Ca2MgRh3 (P63/mmc)

The starting structure is a guess, made by putting other elements into another crystal's structure, and relaxing or resizing it with learned potentials.

We optimised the atoms and lattice with plane-wave r2SCAN in our DFT code, keeping the symmetry. We then ran the hybrid HSE06 (our DFT code) on the result. For comparison we relaxed it with PBEsol (our DFT code) and the machine-learned potential MACE-MPA-0.

Computing times, on virtual CPUs of a shared AMD EPYC server
Method | k-points | One run
r2SCAN (our DFT code) | 7×7×4 | 63 s on 1 CPU
r2SCAN (VASP) | 7×7×4 | not given
PBEsol (our DFT code) | 7×7×4 | 40 s on 1 CPU
r2SCAN+rVV10 (our DFT code) | 7×7×4 | 50 s on 1 CPU
HSE06 (our DFT code) | 7×7×4 | 64 s on 8 CPUs
MACE-MPA-0 | n/a | under 1 s on 1 CPU
One run is the wall time to compute the 12-atom cell from scratch, at fixed geometry with those k-points, plus any analysis of its bands, orbitals and charges, which differs between methods.

HSE06 tends to make a metal's bands too wide and its moments too large, so a GGA is often nearer to measurement. The density of states is a broadened average over interpolated bands, and can be 20% or more from the value at the Fermi level itself.

data_Ca2MgRh3
_symmetry_space_group_name_H-M 'P63/mmc'
_symmetry_Int_Tables_number 194
_cell_length_a 5.525
_cell_length_b 5.525
_cell_length_c 8.399
_cell_angle_alpha 90
_cell_angle_beta 90
_cell_angle_gamma 120
loop_
_atom_site_label
_atom_site_fract_x
_atom_site_fract_y
_atom_site_fract_z
Mg1 0 0 0
Ca1 0.3333 0.6667 0.0684
Rh1 0.3456 0.1728 0.25

Property | Method and value
Formation energy (eV/atom) | r2SCAN gives −0.430, PBEsol gives −0.369, MACE-MPA-0 gives −0.453
Volume per atom (Å³) | r2SCAN gives 18.50, PBEsol gives 18.15, MACE-MPA-0 gives 19.08
Bulk modulus (GPa) | PBEsol gives 100, MACE-MPA-0 gives 84
Density of states within 0.4 eV of E_F (states/eV per atom) | r2SCAN gives 0.79, HSE06 gives 0.45, PBEsol gives 0.89
Shear modulus (GPa) | PBEsol gives 30, MACE-MPA-0 gives 30
Debye temperature from elasticity (K) | PBEsol gives 279, MACE-MPA-0 gives 282
Highest phonon at Γ (cm⁻¹) | PBEsol gives 328, MACE-MPA-0 gives 296

It has no band gap in r2SCAN, and the states at the Fermi level are mainly Rh d. It has none in HSE06 either.

At 0 K, PBEsol finds no imaginary vibration at the zone centre.